Relaxed structures from a DFT study of the recoil ejection of F from the surface of a rearranged form of amorphous SiO2 with OH, then modified (added HF: 0.7 per nm²)

They can include metastable forms, forms that only their symmetry keeps from distorting, and reference structures, such as a clean host or a free molecule. Many lattices were held, and may come from another functional. Learned potentials proposed many of the starting structures, and made any amorphous part.

A slab (1 F, 13 H, 60 O and 29 Si atoms), relaxed in r2SCAN with the first 34 atoms held:
103
Lattice="12.0481 0 0 -0.1842 12.0409 0 0 0 25.1" pbc="T T F"
H 6.495 8.504 2
H 1.397 2.37 2.221
H 5.891 4.253 2.189
H 11.44 11.547 2.236
O 0.269 11.591 2.618
O 0.771 2.226 2.933
O 8.161 3.645 3.092
H 10.633 4.226 3.212
Si 6.606 3.958 3.436
Si 6.571 8.685 3.449
Si 0.771 0.764 3.654
O 7.192 10.182 3.743
H 2.94 4.14 3.884
Si 9.444 3.98 4.027
O 5.941 2.668 4.148
O 7.549 7.546 4.092
O 5.076 8.57 4.086
O 2.237 0.405 4.21
O 6.488 5.182 4.481
O 9.145 0.083 4.704
O 11.695 0.874 4.784
O 9.067 5.368 4.81
O 3.884 10.753 4.875
O 9.703 2.679 4.951
Si 7.654 6.183 4.968
Si 7.948 10.878 5.001
Si 3.326 0.06 5.346
Si 10.2 1.178 5.301
Si 4.285 9.267 5.312
O 8.806 9.659 5.647
O 2.968 8.441 5.835
O 6.863 11.426 6.101
O 5.329 9.28 6.562
O 2.308 11.819 6.685
Si 2.857 4.256 5.334
O 4.439 1.175 5.633
Si 5.28 2.542 5.613
O 2.71 5.835 5.595
O 4.255 3.737 5.972
O 1.639 3.447 6.062
O 7.477 6.433 6.543
Si 2.974 7.025 6.627
O 6.49 2.618 6.655
O 10.235 1.107 6.924
Si 9.214 9.615 7.239
O 4.449 6.91 7.311
O 10.68 10.22 7.546
Si 1.049 3.221 7.563
O 11.483 3.332 7.556
O 9.183 8.075 7.719
Si 6.986 11.549 7.725
O 8.846 3.212 7.807
O 1.839 6.967 7.768
Si 5.205 8.255 7.849
Si 10.236 2.377 7.947
Si 7.932 7.074 7.943
Si 7.387 2.522 7.977
O 1.487 1.769 8.124
O 8.103 10.44 8.108
Si 2.07 0.25 8.166
O 7.702 0.953 8.215
O 1.596 4.416 8.526
O 6.644 7.911 8.467
O 5.571 11.378 8.49
O 0.797 11.233 8.714
Si 1.399 5.963 8.958
O 4.299 8.843 9.043
Si 11.454 10.45 8.962
O 3.365 0.264 9.123
O 8.346 6.014 9.07
O 6.573 3.174 9.201
O 11.915 6.341 9.329
O 10.402 1.893 9.478
O 11.65 8.992 9.632
Si 4.629 11.911 9.714
O 10.551 11.334 9.957
O 2.312 6.233 10.283
Si 11.446 7.552 10.33
O 5.452 1.14 10.459
H 4.25 4.126 10.47
Si 10.289 0.7 10.585
Si 5.97 2.663 10.626
Si 4.204 9.14 10.629
H 9.83 4.154 10.705
Si 8.733 6.136 10.651
O 9.941 7.229 10.783
O 4.458 10.723 10.801
O 4.794 3.658 11.112
O 8.832 0.52 11.206
O 9.161 4.652 11.191
O 2.736 8.724 11.167
H 6.85 7.234 11.349
H 8.261 1.26 11.497
Si 2.035 7.301 11.502
O 5.309 8.256 11.451
O 7.488 6.535 11.574
O 0.428 7.504 11.598
F 11.351 1.113 11.695
O 7.167 2.627 11.731
H 7.746 3.415 11.759
H 4.993 7.851 12.271
O 2.727 6.787 12.869
H 2.619 5.878 13.167
